Relaxed point defects in Ba3InScO5Cu2Te2 (I4mm)

Each is one defect in a periodic cell, named by the atoms that it adds and removes. Nearby atoms may have rearranged, and its site needn't be the most stable one. Unless it was free, the lattice is the bulk crystal's, which may come from another functional.

Ba in place of one Te atom (Ba16Cu10In5O25Sc5Te9, charge +2), relaxed in r2SCAN:
70
Lattice="8.5339 4.267 0 4.267 -8.5339 0 2.1335 2.1335 -14.5574" pbc="T T T"
O 6.406 -6.398 -14.481
Ba 8.479 -4.319 -14.524
Ba 12.855 -0.058 -14.532
Ba 4.22 0.059 -14.532
Ba 8.598 4.318 -14.528
In 6.412 -2.087 -12.607
In 10.624 -2.13 -12.605
In 6.451 2.133 -12.605
In 10.667 2.086 -12.602
O 6.415 -4.173 -12.454
O 12.712 -2.127 -12.469
O 4.364 2.129 -12.462
O 10.662 4.173 -12.46
In 6.404 -6.4 -12.253
O 10.671 -4.267 -12.323
O 4.274 -2.132 -12.329
O 8.538 -2.139 -12.262
O 6.405 0.002 -12.276
O 10.674 -0.002 -12.269
O 8.538 2.138 -12.273
Ba 8.53 -4.297 -10.756
Ba 4.249 0.008 -10.77
Ba 12.83 -0.007 -10.766
Ba 8.545 4.294 -10.759
Ba 8.536 0.001 -10.677
Te 6.412 -2.13 -8.988
Te 10.666 -2.123 -9.001
Te 6.401 2.114 -8.978
Te 10.664 2.138 -9.01
Ba 6.41 -6.406 -7.862
Cu 10.649 -4.256 -7.389
Cu 4.257 -2.132 -7.391
Cu 10.627 0.079 -7.365
Cu 8.617 -2.065 -7.332
Cu 6.468 -0.113 -7.29
Cu 8.46 2.075 -7.336
Cu 6.427 -3.401 -6.878
Cu 11.919 -2.097 -6.876
Cu 2.106 -0.887 -6.877
Cu 5.153 2.086 -6.847
Te 8.55 -4.28 -5.775
Te 4.264 -4.25 -5.782
Te 4.25 -0.017 -5.77
Te 8.521 4.277 -5.799
Te 8.565 0.006 -5.743
Ba 6.411 -2.109 -3.884
Ba 6.376 -6.428 -3.801
Ba 10.671 -2.161 -3.809
Ba 2.112 -2.128 -3.806
Ba 6.452 2.152 -3.806
O 6.387 -4.263 -2.364
O 4.277 -2.116 -2.355
O 8.53 -2.155 -2.342
O 6.425 -0.001 -2.339
O 10.674 -0.008 -2.315
O 4.272 2.13 -2.335
O 4.266 -6.407 -2.206
O 10.676 -4.274 -2.199
O 2.129 0.002 -2.199
O 8.546 2.137 -2.189
Sc 8.505 -4.283 -2.013
Sc 4.27 -4.242 -2.014
Sc 4.294 0.009 -2.013
Sc 8.549 -0.03 -2.005
Sc 8.537 4.271 -1.853
O 8.392 -4.25 -0.108
O 4.317 -4.14 -0.109
Ba 6.404 -2.132 -0.089
O 8.516 -0.142 -0.103
O 4.396 -0.028 -0.109

Ba in place of one Te atom (Ba16Cu10In5O25Sc5Te9, charge +4), loosely relaxed in r2SCAN:
70
Lattice="8.5339 4.267 0 4.267 -8.5339 0 2.1335 2.1335 -14.5574" pbc="T T T"
Ba 8.536 0.019 -14.556
Ba 12.826 0.013 -14.548
In 6.397 -6.401 -12.541
In 6.42 -2.124 -12.543
In 10.677 -2.14 -12.533
In 6.397 2.136 -12.543
In 10.681 2.128 -12.549
O 6.404 -4.262 -12.286
O 10.676 -4.272 -12.251
O 4.285 -2.133 -12.303
O 8.548 -2.131 -12.252
O 6.41 0.009 -12.271
O 10.677 -0.001 -12.272
O 4.259 2.13 -12.286
O 8.541 2.135 -12.311
O 10.675 4.259 -12.297
O 12.806 -2.14 -12.249
Ba 8.538 -4.276 -10.705
Ba 4.261 -0.024 -10.691
Ba 8.554 0.029 -10.684
Ba 12.786 0.012 -10.689
Ba 8.568 4.244 -10.682
Te 10.68 -2.161 -8.764
Te 6.413 -2.135 -8.757
Te 6.395 -6.385 -8.743
Te 6.388 2.097 -8.742
Te 10.691 2.125 -8.749
Cu 11.518 -4.323 -7.681
Cu 5.516 -4.243 -7.662
Cu 8.563 -1.286 -7.679
Cu 4.254 1.26 -7.663
Cu 4.236 -2.031 -7.159
Cu 2.047 -0.028 -7.191
Cu 10.779 0.024 -7.189
Cu 8.592 2.047 -7.184
Cu 12.773 -2.151 -7.139
Cu 6.385 -0.051 -7.11
Ba 8.526 -4.281 -6.776
Te 8.568 -0.037 -5.561
Te 8.502 4.241 -5.551
Te 4.297 -4.237 -5.537
Te 4.229 0.035 -5.536
Ba 6.357 -6.43 -3.8
Ba 2.132 -2.136 -3.818
Ba 6.379 -2.088 -3.79
Ba 10.715 -2.103 -3.794
Ba 6.431 2.087 -3.793
O 6.43 -4.261 -2.314
O 10.651 -4.272 -2.314
O 8.548 -2.154 -2.308
O 4.26 2.156 -2.315
O 4.274 -6.398 -2.219
O 4.281 -2.112 -2.229
O 2.117 0.011 -2.227
O 6.404 0.001 -2.213
O 10.694 -0.009 -2.221
O 8.528 2.115 -2.226
Sc 4.289 -4.247 -1.963
Sc 4.253 0.015 -1.964
Sc 8.555 -0.014 -1.964
Sc 8.522 4.252 -1.961
Sc 8.541 -4.267 -1.943
Ba 6.387 -6.409 -0.004
O 4.335 -4.25 -0.043
O 8.541 -4.271 -0.033
O 12.759 -4.273 -0.042
Ba 2.136 -2.13 -0.045
O 4.254 0.047 -0.044
O 8.555 -0.043 -0.047
Ba 6.412 2.115 -0.002

Ba in place of one Te atom (Ba16Cu10In5O25Sc5Te9, charge +3, atomic moments summing to 0.3 μB), relaxed in r2SCAN:
70
Lattice="8.5339 4.267 0 4.267 -8.5339 0 2.1335 2.1335 -14.5574" pbc="T T T"
In 6.407 -6.392 -12.542
In 6.408 -2.13 -12.541
In 10.674 -2.14 -12.54
In 6.4 2.131 -12.542
In 10.673 2.138 -12.547
O 6.403 -4.261 -12.255
O 10.674 -4.272 -12.258
O 4.272 -2.134 -12.279
O 8.543 -2.134 -12.262
O 12.807 -2.136 -12.264
O 6.407 0.001 -12.252
O 10.671 0.001 -12.282
O 4.269 2.134 -12.259
O 8.539 2.136 -12.282
O 10.675 4.271 -12.275
Ba 8.539 -4.271 -10.69
Ba 4.262 -0.022 -10.684
Ba 8.55 0.019 -10.685
Ba 12.782 0.003 -10.69
Ba 8.564 4.255 -10.685
Te 6.381 -6.413 -8.755
Te 6.396 -2.124 -8.774
Te 10.691 -2.149 -8.77
Te 6.412 2.088 -8.761
Te 10.679 2.114 -8.783
Cu 11.54 -4.326 -7.679
Cu 5.502 -4.248 -7.682
Cu 8.558 -1.274 -7.682
Cu 4.257 1.248 -7.669
Cu 4.215 -2.044 -7.182
Cu 2.081 -0.085 -7.194
Cu 10.753 0.024 -7.19
Cu 8.615 2.062 -7.189
Cu 12.786 -2.159 -7.14
Cu 6.384 -0.046 -7.129
Ba 8.524 -4.275 -6.778
Te 4.263 -4.25 -5.554
Te 8.547 -0.004 -5.566
Te 8.543 4.252 -5.56
Te 4.251 0.004 -5.543
Ba 6.412 -6.382 -3.806
Ba 2.135 -2.134 -3.829
Ba 6.413 -2.136 -3.798
Ba 10.664 -2.147 -3.808
Ba 6.397 2.141 -3.802
O 4.273 -6.396 -2.246
O 6.403 -4.263 -2.218
O 10.678 -4.263 -2.218
O 4.276 -2.131 -2.24
O 8.539 -2.126 -2.215
O 2.138 0.012 -2.242
O 6.405 0.003 -2.239
O 10.673 -0.006 -2.238
O 4.274 2.132 -2.219
O 8.533 2.137 -2.238
Sc 4.27 -4.264 -1.963
Sc 8.541 -4.264 -1.97
Sc 4.269 0.001 -1.964
Sc 8.541 0.004 -1.964
Sc 8.541 4.272 -1.964
Ba 6.411 -6.393 -0.038
O 4.277 -4.261 -0.037
O 8.542 -4.269 -0.034
Ba 2.136 -2.13 -0.036
Ba 6.412 -2.134 -0.032
Ba 10.667 -2.132 -0.034
O 0.016 0.011 -0.038
O 4.263 -0.007 -0.038
O 8.544 0.015 -0.04
Ba 6.404 2.139 -0.034

Ba in place of one Cu atom (Ba16Cu9In5O25Sc5Te10, charge +1), loosely relaxed in r2SCAN:
70
Lattice="8.5339 4.267 0 4.267 -8.5339 0 2.1335 2.1335 -14.5574" pbc="T T T"
Ba 4.239 -0.011 -14.552
O 6.412 -6.335 -14.535
Ba 8.538 -4.295 -14.516
Ba 12.818 -0.018 -14.519
In 6.439 -2.189 -12.566
In 10.66 -2.162 -12.556
In 6.411 2.07 -12.57
In 6.415 -6.484 -12.459
In 10.661 2.058 -12.538
O 10.68 4.16 -12.469
O 10.646 -4.308 -12.374
O 4.294 -2.234 -12.395
O 12.775 -2.192 -12.403
O 4.315 2.05 -12.394
O 6.43 -4.302 -12.314
O 8.55 -2.192 -12.265
O 6.438 -0.066 -12.321
O 10.676 -0.045 -12.251
O 8.519 2.041 -12.296
Ba 8.567 -4.339 -10.67
Ba 4.381 -0.182 -10.703
Ba 12.813 -0.064 -10.667
Ba 8.463 4.129 -10.709
Ba 8.529 -0.08 -10.618
Te 2.177 1.779 -9.504
Te 10.659 -2.205 -8.961
Te 6.438 2.044 -8.898
Te 10.697 2.021 -8.941
Te 6.44 -2.253 -8.741
Cu 2.162 -0.114 -7.532
Cu 10.812 -4.291 -7.38
Cu 10.41 -0.042 -7.393
Cu 8.585 2.288 -7.356
Cu 8.635 -2.032 -7.258
Cu 4.25 -1.919 -7.339
Cu 6.297 -0.083 -7.262
Ba 6.367 -5.134 -7.023
Cu 11.886 -1.94 -6.781
Cu 5.124 2.282 -6.785
Te 8.674 4.478 -5.87
Te 8.438 0.143 -5.757
Te 4.13 0.185 -5.793
Te 3.864 -3.949 -5.593
Te 8.878 -4.041 -5.525
Ba 6.375 -2.042 -3.939
Ba 2.018 -1.99 -3.804
Ba 6.456 2.207 -3.802
Ba 6.39 -6.335 -3.721
Ba 10.704 -1.994 -3.747
O 6.395 -4.171 -2.307
O 4.249 -2.06 -2.303
O 8.515 -2.079 -2.294
O 6.395 0.043 -2.309
O 4.275 2.19 -2.256
O 4.278 -6.333 -2.195
O 10.683 -4.19 -2.171
O 2.122 0.095 -2.188
O 10.643 0.102 -2.162
O 8.511 2.197 -2.147
Sc 4.264 -4.172 -1.982
Sc 8.534 -4.2 -1.99
Sc 4.287 0.037 -1.983
Sc 8.516 0.012 -1.958
Sc 8.515 4.334 -1.882
O 4.344 -4.212 -0.065
O 8.462 -4.199 -0.066
O 4.35 -0.002 -0.071
Ba 6.405 -2.136 -0.027
O 8.456 -0.105 -0.049
Ba 6.415 2.147 -0.003

Ba in place of one Sc atom (Ba16Cu10In5O25Sc4Te10, charge -1), loosely relaxed in r2SCAN:
70
Lattice="8.5339 4.267 0 4.267 -8.5339 0 2.1335 2.1335 -14.5574" pbc="T T T"
Ba 8.386 -4.379 -14.518
Ba 12.839 0.002 -14.461
Ba 8.422 0.159 -14.508
O 10.729 1.986 -14.549
O 6.314 2.205 -14.54
Ba 8.554 4.247 -14.461
O 10.588 6.353 -14.526
O 11.089 -2.133 -14.349
In 6.47 -2.105 -12.496
In 10.727 2.106 -12.469
In 6.408 2.161 -12.454
In 6.413 -6.424 -12.435
In 10.748 -2.129 -12.357
O 6.464 -4.252 -12.342
O 4.346 -2.125 -12.284
O 6.462 0.033 -12.253
O 4.266 2.146 -12.258
O 8.567 2.117 -12.342
O 10.713 4.226 -12.281
O 8.595 -2.117 -12.236
O 10.731 -4.283 -12.126
O 10.752 0.018 -12.104
O 12.898 -2.137 -11.98
Ba 8.59 -4.249 -10.558
Ba 4.338 -0.001 -10.59
Ba 8.604 0.016 -10.551
Ba 12.918 0.037 -10.511
Ba 8.621 4.231 -10.509
Te 10.804 -2.127 -8.879
Te 6.503 2.138 -8.867
Te 10.812 2.136 -8.882
Te 6.552 -6.394 -8.838
Te 6.55 -2.114 -8.84
Cu 10.445 -4.253 -7.362
Cu 10.494 0.02 -7.362
Cu 6.254 -4.231 -7.285
Cu 8.772 -2.163 -7.266
Cu 13.016 -2.161 -7.292
Cu 4.46 -2.127 -7.297
Cu 1.942 -0.014 -7.346
Cu 6.182 0.007 -7.323
Cu 4.454 2.11 -7.276
Cu 8.712 2.104 -7.347
Te 4.106 -4.267 -5.843
Te 8.394 -4.287 -5.788
Te 4.097 -0.021 -5.804
Te 8.408 0.003 -5.837
Te 8.382 4.227 -5.837
Ba 6.235 -6.471 -3.989
Ba 6.261 -2.071 -3.996
Ba 10.66 -2.074 -3.972
Ba 6.38 2.052 -3.961
Ba 2.044 -2.136 -3.924
O 6.016 -4.261 -2.664
O 10.911 -4.286 -2.612
O 8.47 -1.818 -2.633
O 4.162 1.829 -2.602
O 4.16 -2.112 -2.244
O 2.056 -0.045 -2.214
O 10.631 0.045 -2.24
O 8.519 2.118 -2.203
O 4.214 -6.407 -2.079
Ba 8.446 -4.256 -2.12
O 6.343 0.007 -2.09
Sc 4.174 -4.255 -1.965
Sc 4.204 -0.04 -1.96
Sc 8.495 0.038 -1.952
Sc 8.513 4.252 -1.95
O 4.412 -4.165 -0.012
Ba 2.103 -2.139 -0.036

Ba in place of one In atom (Ba16Cu10In4O25Sc5Te10, charge -1), relaxed in r2SCAN:
70
Lattice="8.5339 4.267 0 4.267 -8.5339 0 2.1335 2.1335 -14.5574" pbc="T T T"
O 10.682 -4.262 -12.577
O 4.271 -2.12 -12.577
In 6.421 -2.096 -12.578
In 10.646 -2.11 -12.584
In 6.442 2.122 -12.586
In 10.656 2.113 -12.592
Ba 6.401 -6.381 -12.464
O 8.59 -2.082 -12.345
O 6.462 -0.042 -12.325
O 10.63 0.057 -12.336
O 8.497 2.086 -12.332
O 6.43 -3.994 -11.876
O 12.547 -2.095 -11.89
O 4.529 2.118 -11.924
O 10.649 4.021 -11.915
Ba 8.555 0.011 -10.595
Ba 8.639 -4.198 -10.547
Ba 4.332 -0.074 -10.548
Ba 12.738 0.106 -10.533
Ba 8.461 4.212 -10.546
Te 6.412 -6.382 -8.819
Te 6.463 -2.121 -8.74
Te 10.702 -2.1 -8.699
Te 6.4 2.11 -8.705
Te 10.657 2.17 -8.679
Cu 6.366 -4.287 -7.263
Cu 10.638 -4.265 -7.196
Cu 4.33 -2.153 -7.221
Cu 12.895 -2.167 -7.211
Cu 8.59 -2.071 -7.185
Cu 6.409 -0.045 -7.191
Cu 10.577 0.04 -7.188
Cu 2.107 0.129 -7.195
Cu 4.21 2.105 -7.233
Cu 8.5 2.092 -7.177
Te 4.256 -4.285 -5.691
Te 8.494 -4.267 -5.699
Te 4.255 -0.018 -5.681
Te 8.521 4.254 -5.67
Te 8.498 -0.005 -5.596
Ba 6.415 -6.405 -3.983
Ba 2.138 -2.161 -3.993
Ba 10.657 -2.124 -3.996
Ba 6.354 2.127 -3.997
Ba 6.383 -2.152 -3.946
O 4.27 -6.389 -2.39
O 10.638 -4.269 -2.404
O 2.15 -0.017 -2.381
O 8.52 2.105 -2.41
O 6.428 -4.285 -2.286
O 4.256 -2.173 -2.293
O 8.535 -2.111 -2.299
O 6.363 0.001 -2.293
O 10.667 -0.009 -2.196
O 4.261 2.128 -2.195
Sc 8.528 4.256 -2.185
Sc 4.3 -4.303 -2.055
Sc 8.557 -4.23 -2.061
Sc 4.24 -0.047 -2.058
Sc 8.488 0.021 -2.076
O 8.495 4.215 -0.298
Ba 10.626 -2.04 -0.154
Ba 6.328 2.108 -0.155
Ba 6.504 -6.361 -0.144
O 4.376 -4.385 -0.115
O 8.643 -4.157 -0.121
Ba 2.155 -2.216 -0.149
O 4.172 -0.116 -0.12
O 8.43 0.098 -0.131
Ba 6.4 -2.133 -0.013

Cu in place of one O atom (Ba15Cu11In5O24Sc5Te10, charge +1), loosely relaxed in r2SCAN:
70
Lattice="8.5339 4.267 0 4.267 -8.5339 0 2.1335 2.1335 -14.5574" pbc="T T T"
In 6.316 -6.432 -12.59
In 10.599 -2.205 -12.553
In 6.285 -2.045 -12.569
In 10.612 2.129 -12.557
In 6.367 2.227 -12.547
O 10.556 -0.053 -12.355
Cu 7.389 -4.236 -12.323
O 4.184 -2.188 -12.279
O 12.737 -2.076 -12.336
O 6.347 0.06 -12.298
O 8.507 2.144 -12.3
O 10.705 4.286 -12.273
O 8.462 -2.434 -12.192
O 4.244 2.459 -12.191
O 10.73 -4.25 -12.04
Ba 8.544 -0.02 -10.617
Ba 12.753 -0.021 -10.612
Ba 4.266 0.075 -10.589
Ba 8.575 4.288 -10.544
Ba 8.847 -4.274 -9.998
Te 6.419 -2.143 -8.886
Te 6.462 -6.378 -8.774
Te 10.751 2.165 -8.847
Te 10.788 -2.008 -8.634
Te 6.583 2.038 -8.642
Cu 6.26 -4.215 -7.265
Cu 4.362 -2.194 -7.274
Cu 2.042 0.01 -7.262
Cu 10.717 -4.233 -7.195
Cu 12.984 -2.196 -7.162
Cu 8.499 -2.03 -7.247
Cu 6.344 -0.179 -7.19
Cu 10.598 0.173 -7.171
Cu 4.368 2.029 -7.209
Cu 8.771 2.134 -7.176
Te 8.486 -4.262 -5.806
Te 4.213 -4.28 -5.681
Te 4.203 -0.069 -5.713
Te 8.48 0.006 -5.656
Te 8.517 4.237 -5.639
Ba 6.379 -6.401 -4.03
Ba 6.379 -2.156 -3.954
Ba 10.63 -2.144 -3.965
Ba 6.339 2.123 -3.98
Ba 2.104 -2.153 -3.949
O 4.243 -6.407 -2.257
O 6.374 -4.289 -2.3
O 10.625 -4.275 -2.278
O 4.243 -2.129 -2.287
O 2.107 -0.004 -2.286
O 6.368 -0.013 -2.262
O 10.636 -0.01 -2.264
O 4.223 2.122 -2.328
O 8.493 2.117 -2.311
O 8.509 -2.148 -2.236
Sc 8.489 4.246 -2.06
Sc 4.227 -4.264 -2.035
Sc 8.503 -4.272 -2.041
Sc 4.249 -0.023 -2.047
Sc 8.496 0.003 -2.041
Ba 6.445 -6.421 -0.4
O 8.466 -4.363 -0.089
O 4.238 -4.148 -0.093
Ba 10.551 -2.151 -0.125
Ba 2.074 -2.141 -0.136
Ba 6.346 -2.098 -0.103
O 8.511 0.025 -0.087
O 4.225 0.065 -0.084
Ba 6.393 2.128 -0.116
O 8.508 4.141 -0.118

Cu in place of one O atom (Ba15Cu11In5O24Sc5Te10, charge -1), loosely relaxed in r2SCAN:
70
Lattice="8.5339 4.267 0 4.267 -8.5339 0 2.1335 2.1335 -14.5574" pbc="T T T"
In 10.667 -2.143 -12.578
In 6.422 -1.952 -12.562
In 6.464 2.079 -12.601
In 10.617 2.171 -12.596
O 4.145 -1.96 -12.473
O 4.396 1.944 -12.511
In 2.115 1.96 -12.531
O 10.624 -4.345 -12.391
O 10.717 0.058 -12.402
Cu 6.405 -4.262 -12.315
O 12.648 -2.2 -12.152
O 8.541 2.121 -12.221
O 8.689 -2.1 -12.145
O 6.506 0.035 -12.066
O 10.569 4.227 -12.093
Ba 8.66 -4.314 -10.555
Ba 4.269 -0.008 -10.6
Ba 12.687 0.001 -10.563
Ba 8.6 -0.012 -10.526
Ba 8.481 4.241 -10.529
Te 6.399 -6.372 -8.819
Te 6.418 -2.206 -8.83
Te 10.677 -2.158 -8.679
Te 6.405 2.05 -8.705
Te 10.702 2.173 -8.713
Cu 10.661 -4.36 -7.197
Cu 6.402 -4.284 -7.203
Cu 4.384 -2.157 -7.199
Cu 8.47 -2.12 -7.196
Cu 12.886 -2.135 -7.192
Cu 6.373 -0.181 -7.194
Cu 10.69 0.024 -7.207
Cu 2.081 0.115 -7.203
Cu 4.194 2.176 -7.201
Cu 8.574 2.168 -7.187
Te 4.274 -4.276 -5.651
Te 4.241 0.014 -5.686
Te 8.54 0.018 -5.678
Te 8.528 -4.248 -5.643
Te 8.513 4.291 -5.64
Ba 2.128 -2.125 -3.974
Ba 6.411 -2.125 -3.994
Ba 6.378 2.14 -3.997
Ba 6.379 -6.409 -3.904
Ba 10.676 -2.111 -3.915
O 4.273 -2.11 -2.445
O 6.4 0.009 -2.379
O 8.52 2.131 -2.422
O 10.65 -4.263 -2.323
O 6.412 -4.25 -2.316
O 8.54 -2.114 -2.251
O 4.255 2.126 -2.261
O 2.127 0.006 -2.213
O 10.667 0.011 -2.23
O 4.262 -6.388 -2.114
Sc 8.531 -4.262 -2.059
Sc 4.293 -0.04 -2.079
Sc 8.506 0.054 -2.074
Sc 4.291 -4.204 -2.009
Sc 8.5 4.229 -2.005
Ba 6.523 -6.483 -0.09
O 8.539 -4.271 -0.119
O 4.365 -3.85 -0.119
Ba 2.123 -2.125 -0.066
Ba 6.479 -2.114 -0.092
Ba 10.552 -2.069 -0.101
O 4.419 -0.097 -0.143
O 8.398 0.111 -0.138
Ba 6.332 2.126 -0.083
O 8.416 3.928 -0.105

Cu in place of one O atom (Ba15Cu11In5O24Sc5Te10, charge -3), loosely relaxed in r2SCAN:
70
Lattice="8.5339 4.267 0 4.267 -8.5339 0 2.1335 2.1335 -14.5574" pbc="T T T"
Ba 12.695 -0.051 -14.503
Ba 8.502 4.393 -14.473
O 8.481 -2.076 -13.505
In 6.513 -2.029 -12.684
O 4.384 1.787 -12.654
In 6.471 2.022 -12.627
In 10.622 2.212 -12.602
In 6.433 -6.424 -12.509
O 10.576 0.124 -12.527
In 10.405 -2.15 -12.441
O 12.734 -2.148 -12.396
O 10.578 -4.465 -12.338
O 10.567 4.292 -12.261
O 4.129 -2.126 -12.166
O 6.572 -0.008 -12.129
O 8.549 2.194 -12.135
Cu 6.578 -4.173 -11.648
Ba 4.298 -0.023 -10.675
Ba 12.486 -0.126 -10.623
Ba 8.644 -0.008 -10.567
Ba 8.455 4.38 -10.635
Ba 8.942 -4.271 -10.312
Te 6.401 -2.252 -8.932
Te 6.453 -6.328 -8.784
Te 6.518 1.969 -8.662
Te 10.726 2.258 -8.736
Te 10.719 -2.112 -8.323
Cu 6.342 -4.193 -7.178
Cu 4.434 -2.17 -7.205
Cu 8.293 -2.119 -7.159
Cu 6.346 -0.306 -7.184
Cu 2.094 0.205 -7.166
Cu 4.313 2.106 -7.207
Cu 8.678 2.195 -7.173
Cu 10.687 -4.481 -7.1
Cu 13.067 -2.153 -7.065
Cu 10.639 0.274 -7.091
Te 8.486 -4.303 -5.657
Te 4.246 -0.018 -5.669
Te 4.27 -4.245 -5.607
Te 8.468 0.026 -5.643
Te 8.551 4.25 -5.571
Ba 2.135 -2.114 -3.95
Ba 10.633 -2.138 -3.973
Ba 6.386 -6.389 -3.874
Ba 6.412 -2.179 -3.927
Ba 6.375 2.152 -3.942
O 10.614 0.014 -2.475
O 10.663 -4.262 -2.371
O 6.419 -0.013 -2.438
O 4.235 -6.385 -2.305
O 4.264 -2.138 -2.337
O 4.266 2.115 -2.293
O 8.53 2.164 -2.342
O 6.385 -4.273 -2.235
O 8.534 -2.134 -2.237
O 2.148 0 -2.247
Sc 4.321 -0.021 -2.066
Sc 8.529 0.045 -2.087
Sc 4.191 -4.269 -1.997
Sc 8.549 -4.286 -1.975
Sc 8.496 4.294 -2.038
O 4.509 -0.041 -0.155
O 8.524 0.144 -0.154
O 8.796 -4.351 -0.085
O 12.711 -4.266 -0.11
O 3.719 -4.184 -0.139
Ba 2.038 -2.111 -0.12
Ba 6.525 -2.054 -0.148
Ba 6.528 -6.517 -0.027

Cu in place of one Te atom (Ba15Cu11In5O25Sc5Te9, charge +1), loosely relaxed in r2SCAN:
70
Lattice="8.5339 4.267 0 4.267 -8.5339 0 2.1335 2.1335 -14.5574" pbc="T T T"
In 6.407 -6.409 -12.541
In 6.407 -2.141 -12.54
In 10.672 -2.137 -12.522
In 6.405 2.136 -12.54
In 10.679 2.126 -12.522
O 6.407 -4.277 -12.286
O 10.669 -4.269 -12.267
O 4.283 -2.145 -12.273
O 8.536 -2.138 -12.275
O 12.809 -2.142 -12.264
O 6.408 -0.002 -12.28
O 10.673 -0.009 -12.251
O 4.272 2.131 -12.291
O 8.536 2.132 -12.282
O 10.678 4.263 -12.275
Ba 8.533 -4.275 -10.592
Ba 4.289 0.002 -10.599
Ba 8.523 -0.006 -10.59
Ba 12.821 -0.022 -10.584
Ba 8.535 4.272 -10.588
Te 10.676 2.134 -8.898
Te 6.441 -6.42 -8.737
Te 6.405 -2.166 -8.75
Te 10.634 -2.123 -8.734
Te 6.409 2.153 -8.734
Cu 6.577 -4.296 -7.267
Cu 12.798 -2.166 -7.27
Cu 4.176 -2.057 -7.27
Cu 2.08 -0.096 -7.272
Cu 6.386 -0.021 -7.266
Cu 10.707 0.109 -7.269
Cu 8.641 2.083 -7.276
Cu 10.48 -4.248 -7.232
Cu 8.499 -2.299 -7.207
Cu 4.309 2.323 -7.202
Cu 8.521 -4.253 -5.866
Te 4.357 -4.238 -5.769
Te 8.554 -0.082 -5.754
Te 4.237 0.088 -5.75
Te 8.44 4.225 -5.755
Ba 10.682 -2.144 -3.95
Ba 6.398 -6.392 -3.948
Ba 2.137 -2.135 -3.947
Ba 6.407 -2.126 -3.931
Ba 6.399 2.123 -3.937
O 4.273 -6.401 -2.281
O 6.419 -4.263 -2.301
O 10.662 -4.273 -2.3
O 4.268 -2.13 -2.277
O 8.547 -2.144 -2.299
O 2.133 0.002 -2.281
O 6.407 0.001 -2.27
O 10.679 -0.006 -2.28
O 4.269 2.145 -2.297
O 8.54 2.124 -2.271
Sc 4.273 -4.268 -2.015
Sc 8.54 -4.267 -1.975
Sc 4.266 0.003 -2.012
Sc 8.547 -0.008 -2.003
Sc 8.538 4.266 -2.016
O 4.29 -4.27 -0.068
Ba 2.135 -2.138 -0.052
O 4.268 0.011 -0.067
O 8.548 -0.021 -0.055
O 8.525 4.265 -0.069
Ba 6.398 -6.406 -0.037
O 8.543 -4.262 -0.043
Ba 6.397 -2.127 -0.038
Ba 10.68 -2.128 -0.035
Ba 6.416 2.117 -0.023

Cu in place of one Te atom (Ba15Cu11In5O25Sc5Te9, charge -1), loosely relaxed in r2SCAN:
70
Lattice="8.5339 4.267 0 4.267 -8.5339 0 2.1335 2.1335 -14.5574" pbc="T T T"
O 6.404 -6.403 -14.466
Ba 8.482 -4.336 -14.482
Ba 12.862 -0.063 -14.487
Ba 4.21 0.059 -14.485
Ba 8.597 4.33 -14.489
In 6.418 -2.09 -12.53
In 10.627 -2.127 -12.524
In 6.452 2.125 -12.525
In 10.664 2.087 -12.534
O 6.424 -4.18 -12.419
O 12.718 -2.121 -12.426
O 4.359 2.122 -12.425
O 10.651 4.178 -12.419
O 10.671 -4.27 -12.281
O 4.274 -2.131 -12.289
In 6.403 -6.401 -12.176
O 8.543 -2.13 -12.187
O 6.414 -0.004 -12.192
O 10.665 0.003 -12.194
O 8.538 2.124 -12.191
Ba 8.551 -4.293 -10.6
Ba 4.239 -0.021 -10.617
Ba 12.835 0.018 -10.619
Ba 8.521 4.289 -10.602
Ba 8.537 -0.004 -10.512
Cu 6.398 -6.401 -9.294
Te 6.446 -2.275 -8.761
Te 10.824 -2.098 -8.762
Te 6.25 2.085 -8.75
Te 10.635 2.267 -8.759
Cu 2.14 0.375 -7.467
Cu 6.399 -4.64 -7.443
Cu 13.251 -2.144 -7.381
Cu 3.83 2.132 -7.387
Cu 10.653 -4.261 -7.266
Cu 4.278 -2.1 -7.26
Cu 6.443 -0.121 -7.257
Cu 10.602 0.069 -7.267
Cu 8.435 2.081 -7.269
Cu 8.639 -2.076 -7.247
Te 4.278 -4.304 -5.813
Te 8.497 -4.295 -5.792
Te 4.24 0.057 -5.783
Te 8.573 4.272 -5.81
Te 8.539 0.005 -5.66
Ba 6.373 -2.143 -3.989
Ba 6.379 -6.408 -3.891
Ba 10.687 -2.165 -3.904
Ba 2.146 -2.119 -3.903
Ba 6.413 2.164 -3.899
O 6.387 -4.254 -2.313
O 8.518 -2.152 -2.329
O 4.279 -2.117 -2.314
O 6.416 -0.007 -2.325
O 10.674 -0.008 -2.291
O 4.268 2.136 -2.285
O 4.264 -6.404 -2.176
O 10.673 -4.27 -2.178
O 2.136 0.003 -2.175
O 8.55 2.138 -2.191
Sc 8.508 -4.272 -1.988
Sc 4.263 -4.247 -1.991
Sc 4.297 0.013 -1.988
Sc 8.544 -0.025 -2.002
Sc 8.539 4.265 -1.853
O 8.41 -4.231 -0.058
O 4.31 -4.138 -0.062
Ba 6.405 -2.13 -0.088
O 8.507 -0.128 -0.069
O 4.406 -0.029 -0.059
